Relaxed structures from a DFT study of the reaction MoF2* → MoF* + F* on Mo(110) precovered with 10.7 C per nm²

They can include metastable forms and reference structures, such as a clean host or a free molecule. Learned potentials proposed many of the starting structures, and made any amorphous part.

A slab (C12Mo64), relaxed in rev-vdW-DF2 with the first 32 atoms held:
76
Lattice="10.9074 0 0 -3.6358 10.2836 0 0 0 22.5" pbc="T T F"
Mo 0 0 6
Mo 2.727 0 6
Mo 5.454 0 6
Mo 8.181 0 6
Mo -0.909 2.571 6
Mo 1.818 2.571 6
Mo 4.545 2.571 6
Mo 7.272 2.571 6
Mo -1.818 5.142 6
Mo 0.909 5.142 6
Mo 3.636 5.142 6
Mo 6.363 5.142 6
Mo -2.727 7.713 6
Mo 0 7.713 6
Mo 2.727 7.713 6
Mo 5.454 7.713 6
Mo 0.909 1.285 8.226
Mo 3.636 1.285 8.226
Mo 6.363 1.285 8.226
Mo 9.089 1.285 8.226
Mo 0 3.856 8.226
Mo 2.727 3.856 8.226
Mo 5.454 3.856 8.226
Mo 8.181 3.856 8.226
Mo -0.909 6.427 8.226
Mo 1.818 6.427 8.226
Mo 4.545 6.427 8.226
Mo 7.272 6.427 8.226
Mo -1.818 8.998 8.226
Mo 0.909 8.998 8.226
Mo 3.636 8.998 8.226
Mo 6.363 8.998 8.226
Mo -3.542 10.171 10.339
Mo 5.405 0.11 10.445
Mo 4.516 2.618 10.41
Mo -1.81 5.158 10.38
Mo 5.476 7.737 10.401
Mo 8.185 7.663 10.417
Mo 1.817 2.538 10.465
Mo 7.188 2.639 10.457
Mo 0.89 5.093 10.528
Mo 3.614 5.144 10.541
Mo 6.363 5.192 10.51
Mo 0.034 7.73 10.457
Mo -0.899 10.263 10.472
Mo 4.535 10.271 10.521
Mo 9.917 2.496 10.576
Mo 2.766 7.757 10.585
C 9.856 0.786 11.807
C 2.964 9.471 11.951
C 8.178 2.421 12.235
Mo 3.829 1.43 12.643
Mo -0.903 6.367 12.553
Mo 1.007 1.044 12.658
Mo 5.26 3.799 12.693
Mo 8.307 4.356 12.724
C 0.623 5.065 12.732
Mo 4.907 6.609 12.665
Mo -2.182 8.555 12.72
Mo 0.884 9.025 12.689
Mo 2.052 3.621 12.786
C 3.595 5.018 12.832
C 6.607 5.44 12.81
Mo 2.1 6.471 12.806
Mo 6.195 9.224 12.794
Mo 6.76 1.098 12.88
C -0.935 10.098 12.958
Mo 9.46 1.742 13.582
C 5.28 2.089 13.78
Mo 3.644 8.762 13.778
C 0.512 2.584 13.927
Mo 7.311 6.865 14.064
C 1.844 8.007 14.138
C 8.261 0.271 14.158
C 5.568 7.806 14.205
Mo -0.346 4.308 14.282
